Relaxed surfaces of Br13Cs12 (C2/m)

Miller indices refer to the conventional cell with roughly a = 12.0 Å, b = 8.6 Å, c = 40.1 Å, beta = 91.6°. A slab's termination, or an adsorbate's site, needn't be the most stable one. Unless it was free, the lattice is the bulk crystal's, which may come from another functional.

A (223) slab (104 Br and 96 Cs atoms), relaxed in r2SCAN+rVV10 with the first 78 atoms held:
200
Lattice="7.349 0 0 -1.4576 83.4014 0 0 0 29.8426" pbc="T T F"
Cs 4.354 1.81 12.447
Br -0.027 43.579 12.462
Br 0.32 82.634 12.535
Br 1.46 80.468 12.787
Br 3.264 36.122 12.859
Cs -0.406 36.183 12.899
Br 2.614 77.754 12.899
Cs -1.117 77.891 12.874
Br 0.771 23.592 13.024
Cs 4.446 23.594 13.024
Br 0.042 65.293 13.024
Cs 3.717 65.295 13.024
Cs 1.943 11.038 13.177
Br 5.617 11.033 13.172
Cs 1.216 52.74 13.173
Br 4.891 52.734 13.174
Cs 2.042 32.776 13.719
Br 4.944 74.505 13.739
Br 5.72 32.803 13.774
Cs 1.272 74.461 13.775
Br 3.195 20.223 13.901
Cs 6.869 20.222 13.901
Br 2.466 61.924 13.901
Cs 6.141 61.923 13.9
Cs 4.368 7.658 14.049
Cs 3.639 49.359 14.049
Br 0.694 7.67 14.053
Br -0.036 49.375 14.053
Br 0.77 29.404 14.625
Cs 4.446 29.417 14.629
Br 0.044 71.101 14.625
Cs 3.717 71.117 14.629
Cs 1.944 16.853 14.777
Br 5.619 16.852 14.777
Cs 1.215 58.553 14.778
Br 4.89 58.552 14.777
Br 3.093 4.271 14.904
Br 2.412 45.971 14.939
Cs 6.084 46.015 14.904
Cs 6.771 4.299 14.96
Br 3.197 26.042 15.506
Cs 6.871 26.037 15.502
Br 2.465 67.743 15.504
Cs 6.14 67.737 15.505
Br 0.693 13.483 15.655
Cs 4.368 13.48 15.654
Br -0.035 55.183 15.655
Cs 3.639 55.181 15.654
Cs 1.871 0.892 15.779
Br 5.55 0.953 15.819
Cs 1.124 42.586 15.804
Br 4.742 42.722 15.779
Br 5.897 40.008 15.891
Br -0.313 37.842 16.144
Cs 4.46 35.265 16.231
Br 0.034 76.898 16.216
Br 0.842 35.128 16.256
Cs 3.713 76.959 16.256
Cs 1.945 22.669 16.381
Br 5.619 22.667 16.38
Cs 1.216 64.37 16.381
Br 4.891 64.368 16.381
Br 3.119 10.108 16.531
Cs 6.793 10.114 16.53
Br 2.387 51.808 16.529
Cs 6.062 51.813 16.533
Cs -0.5 31.835 17.131
Br 3.172 31.879 17.096
Cs -1.187 73.551 17.076
Br 2.491 73.579 17.131
Br 0.694 19.298 17.258
Cs 4.369 19.297 17.257
Br -0.035 60.999 17.258
Cs 3.64 60.998 17.258
Cs 1.867 6.733 17.406
Br 5.54 6.749 17.41
Cs 1.138 48.434 17.406
Br 4.814 48.446 17.41
Br 0.513 6.099 8.211
Cs 4.172 6.08 8.252
Cs 4.042 27.836 8.8
Br 0.394 27.864 8.787
Cs 3.312 69.538 8.807
Br -0.339 69.567 8.779
Br 5.28 15.311 8.934
Br 4.512 57.003 8.93
Cs 7.146 2.76 9.041
Cs 1.579 15.292 8.962
Br 2.504 44.618 9.047
Cs 0.812 56.984 8.959
Br 3.439 2.759 9.108
Br 3.598 41.816 9.182
Cs 6.24 44.308 9.177
Br 4.693 39.602 9.364
Br 5.812 36.914 9.49
Cs 2.093 37.139 9.621
Br 4.942 78.711 9.563
Cs 1.275 78.776 9.562
Br 3.117 24.516 9.675
Cs 6.793 24.533 9.703
Br 2.388 66.216 9.673
Cs 6.064 66.233 9.704
Br 0.69 11.969 9.835
Br -0.107 53.66 9.826
Cs 4.369 11.992 9.867
Cs 3.57 53.675 9.853
Br 0.848 33.76 10.41
Cs 3.871 75.402 10.386
Br 0.192 75.451 10.442
Cs 4.515 33.691 10.471
Cs 2.019 21.173 10.592
Br 5.691 21.164 10.561
Cs 1.288 62.872 10.593
Br 4.96 62.864 10.56
Br 3.345 8.59 10.655
Cs 7.039 8.58 10.666
Br 2.473 50.308 10.718
Cs 6.147 50.308 10.734
Cs -0.248 30.349 11.239
Br 3.398 30.328 11.236
Cs -0.973 72.045 11.243
Br 2.672 72.03 11.231
Br 0.9 17.785 11.386
Cs 4.6 17.785 11.393
Br 0.162 59.484 11.384
Cs 3.862 59.483 11.39
Br 5.116 46.903 11.5
Br 5.644 5.195 11.582
Cs 1.972 5.252 11.569
Cs 1.456 46.943 11.577
Cs 1.925 26.945 12.161
Br 5.599 26.957 12.153
Cs 1.201 68.645 12.159
Br 4.875 68.656 12.154
Br 3.115 14.401 12.307
Cs 6.791 14.396 12.315
Br 2.37 56.099 12.303
Cs 6.044 56.092 12.31
Br 0.637 1.973 12.413
Cs 3.651 43.53 12.395
Cs 2.024 28.509 17.969
Br 5.694 28.498 17.981
Cs 1.295 70.207 17.968
Br 4.968 70.19 17.975
Br 3.222 15.937 18.129
Cs 6.896 15.942 18.122
Br 2.488 57.635 18.129
Cs 6.162 57.641 18.121
Br -0.064 45.063 18.249
Br 0.467 3.34 18.34
Cs 4.14 3.432 18.279
Cs 3.612 45.103 18.3
Br 0.557 25.115 18.897
Cs 4.206 25.112 18.894
Br -0.168 66.81 18.895
Cs 3.48 66.805 18.888
Cs 1.748 12.553 19.04
Br 5.448 12.557 19.045
Cs 0.992 54.247 19.042
Br 4.691 54.246 19.05
Cs 5.096 83.308 19.046
Br 2.825 0.201 19.203
Br 2.157 41.736 19.159
Cs 5.799 41.695 19.175
Br 2.429 80.921 19.308
Br 3.5 78.704 19.482
Cs 1.589 34.336 19.649
Br 5.299 34.328 19.582
Br 4.661 75.91 19.633
Cs 0.909 76.089 19.566
Br 3.123 21.732 19.72
Cs 6.796 21.719 19.688
Br 2.394 63.427 19.72
Cs 6.067 63.419 19.689
Cs 4.35 9.16 19.845
Cs 3.564 50.855 19.841
Br 0.676 9.162 19.87
Br -0.107 50.862 19.871
Cs 4.419 30.954 20.42
Cs 3.679 72.589 20.44
Br 0.023 72.666 20.437
Br 0.754 30.969 20.467
Cs 2.026 18.36 20.58
Br 5.701 18.375 20.606
Cs 1.292 60.059 20.578
Br 4.969 60.073 20.606
Cs 6.13 47.485 20.724
Br 3.433 5.848 20.786
Cs 7.14 5.836 20.781
Br 2.447 47.507 20.768
Cs -0.143 27.624 21.306
Br 3.506 27.608 21.335
Cs -0.866 69.322 21.3
Br 2.777 69.266 21.348
Br 1.087 15.031 21.502
Cs 4.787 15.049 21.477
Br 0.346 56.73 21.502
Cs 4.045 56.749 21.472
Cs 1.524 44.149 21.618
Br 5.181 44.145 21.649

A (22-3) slab (104 Br and 96 Cs atoms), relaxed in r2SCAN+rVV10 with the first 79 atoms held:
200
Lattice="7.349 0 0 -2.0724 82.7639 0 0 0 29.9129" pbc="T T F"
Cs 1.867 17.326 12.549
Br 5.542 17.328 12.549
Cs 0.831 58.708 12.549
Br 4.505 58.71 12.549
Cs 1.806 39.114 12.599
Br 4.421 80.429 12.619
Cs 0.751 80.502 12.624
Br 5.536 39.007 12.687
Br 3.093 8.091 12.994
Cs 6.771 8.142 13.029
Br 2.105 49.489 13.025
Cs 5.777 49.51 12.972
Cs -0.634 29.873 13.074
Br 3.04 29.878 13.07
Cs -1.668 71.254 13.07
Br 2.007 71.261 13.072
Br 1.777 2.536 13.376
Br 0.617 20.67 13.526
Cs 4.292 20.671 13.525
Br -0.419 62.052 13.526
Cs 3.255 62.053 13.525
Cs 1.867 11.459 13.982
Br 5.54 11.475 13.977
Cs 1.791 33.226 14.046
Br 5.465 33.213 14.048
Cs 0.831 52.841 13.981
Br 4.506 52.854 13.979
Cs 0.755 74.607 14.046
Br 4.431 74.591 14.051
Br 3.041 24.015 14.502
Cs 6.716 24.013 14.502
Br 2.005 65.396 14.502
Cs 5.679 65.395 14.502
Br 2.917 0.766 14.651
Br 0.615 14.806 14.955
Cs 4.29 14.812 14.957
Br 0.517 36.578 15.003
Br -0.418 56.189 14.957
Cs 3.256 56.193 14.953
Cs 3.2 77.924 14.998
Br -0.471 77.976 15.034
Cs 4.194 36.556 15.055
Br 4.435 47.06 15.34
Cs 1.871 5.564 15.403
Br 5.55 5.637 15.409
Cs 0.816 46.952 15.428
Cs 1.791 27.358 15.478
Br 5.466 27.356 15.478
Cs 0.755 68.74 15.478
Br 4.429 68.738 15.478
Br 3.041 18.154 15.932
Cs 6.715 18.152 15.932
Br 2.005 59.536 15.932
Cs 5.679 59.534 15.932
Cs -0.714 39.946 16.007
Br 2.956 39.873 16.001
Cs -1.732 81.322 15.982
Br 1.999 81.214 16.07
Br 0.64 8.933 16.407
Cs 4.312 8.954 16.355
Br -0.444 50.298 16.376
Cs 3.234 50.35 16.412
Br 0.542 30.704 16.454
Cs 4.217 30.698 16.453
Br -0.497 72.085 16.453
Cs 3.178 72.081 16.457
Br 5.589 44.744 16.759
Cs 1.79 21.497 16.908
Br 5.465 21.496 16.908
Cs 0.754 62.879 16.908
Br 4.429 62.878 16.908
Br 3.041 12.297 17.362
Cs 6.715 12.285 17.364
Br 2.966 34.035 17.433
Cs -0.709 34.051 17.428
Br 2.003 53.683 17.359
Cs 5.679 53.667 17.364
Cs -1.746 75.433 17.429
Br 1.928 75.42 17.431
Cs 1.462 13.214 8.201
Br 5.161 13.19 8.179
Cs 1.592 34.982 8.299
Br 5.277 34.954 8.264
Br 4.256 76.348 8.267
Cs 0.557 76.371 8.314
Br 2.036 45.417 8.5
Cs 6.773 4.014 8.657
Br 3.105 4.051 8.684
Br 2.702 25.725 8.705
Cs 6.351 25.75 8.735
Br 1.656 67.108 8.701
Cs 5.304 67.131 8.737
Cs 5.782 45.279 8.794
Br -0.719 57.898 9.143
Br 0.541 16.504 9.174
Cs 4.215 16.494 9.2
Cs 4.557 38.293 9.247
Cs 2.931 57.923 9.172
Br -0.151 79.678 9.247
Br 0.846 38.251 9.263
Cs 3.545 79.635 9.285
Cs 2.009 7.324 9.611
Br 5.672 7.293 9.648
Br 4.519 48.603 9.63
Cs 1.792 29.027 9.736
Br 5.463 29.037 9.708
Cs 0.843 48.704 9.694
Cs 0.754 70.408 9.739
Br 4.423 70.422 9.702
Br 3.115 43.173 9.935
Br 3.112 19.825 10.161
Cs 6.791 19.826 10.19
Br 2.026 61.206 10.155
Cs 5.706 61.198 10.191
Cs 4.524 10.644 10.562
Br 0.82 10.66 10.569
Br 0.767 32.391 10.633
Cs 4.463 32.415 10.635
Br -0.304 52.003 10.598
Br -0.273 73.779 10.63
Cs 3.43 73.796 10.638
Cs 3.379 51.988 10.655
Cs 2.023 23.189 11.09
Br 5.672 23.177 11.085
Cs 0.964 64.574 11.095
Br 4.612 64.563 11.086
Br 4.288 41.406 11.216
Br 2.246 55.345 11.522
Cs 5.942 55.375 11.545
Br 3.028 13.993 11.586
Cs 6.702 14.011 11.58
Cs -0.612 35.725 11.635
Br 2.013 77.126 11.648
Br 3.063 35.757 11.671
Cs -1.648 77.136 11.673
Br 0.587 4.897 11.94
Cs 4.317 4.747 12.036
Cs 3.303 46.129 12.043
Br -0.349 46.183 12.01
Br 0.538 26.532 12.106
Cs 4.213 26.549 12.111
Br -0.503 67.915 12.102
Cs 3.173 67.93 12.115
Br 0.644 24.826 17.88
Cs 4.317 24.831 17.87
Br -0.409 66.212 17.874
Cs 3.264 66.216 17.868
Br -0.644 42.946 18.051
Cs 0.853 57.006 18.329
Br 4.528 56.998 18.329
Br 5.305 15.625 18.385
Cs 1.607 15.651 18.365
Cs 1.551 37.353 18.398
Br 4.121 78.832 18.433
Br 5.237 37.444 18.473
Cs 0.423 78.807 18.505
Cs 6.343 6.346 18.803
Br 2.608 6.444 18.807
Br 1.676 47.822 18.775
Cs 5.31 47.775 18.823
Br 2.869 28.18 18.897
Cs 6.519 28.191 18.888
Br 1.822 69.562 18.892
Cs 5.471 69.576 18.889
Cs 4.02 40.835 19.212
Br -0.648 82.164 19.232
Br 0.538 18.988 19.299
Cs 4.212 19.014 19.268
Cs 3.063 60.359 19.346
Br -0.588 60.353 19.35
Cs 3.015 82.29 19.373
Br 0.414 40.65 19.51
Br 5.445 9.718 19.737
Cs 0.731 51.138 19.725
Cs 1.763 9.85 19.768
Br 5.447 31.55 19.825
Cs 1.771 31.56 19.793
Br 4.414 51.14 19.763
Cs 0.725 72.944 19.79
Br 4.4 72.928 19.82
Br 3.75 4.377 20.177
Cs 5.696 63.737 20.242
Cs -0.555 22.342 20.258
Br 3.12 22.318 20.284
Br 2.024 63.712 20.276
Cs 4.58 13.071 20.73
Br -0.356 54.486 20.73
Cs 3.316 54.5 20.709
Br 0.866 13.107 20.758
Br 0.85 34.85 20.829
Cs 4.554 34.852 20.813
Br -0.23 76.215 20.837
Cs 3.473 76.242 20.782
Cs 1.139 67.011 21.249
Cs 2.208 25.622 21.253
Br 5.856 25.636 21.277
Br 4.788 67.023 21.276
Br 4.993 2.658 21.386
Cs -1.261 57.786 21.702
Br 2.389 57.8 21.73
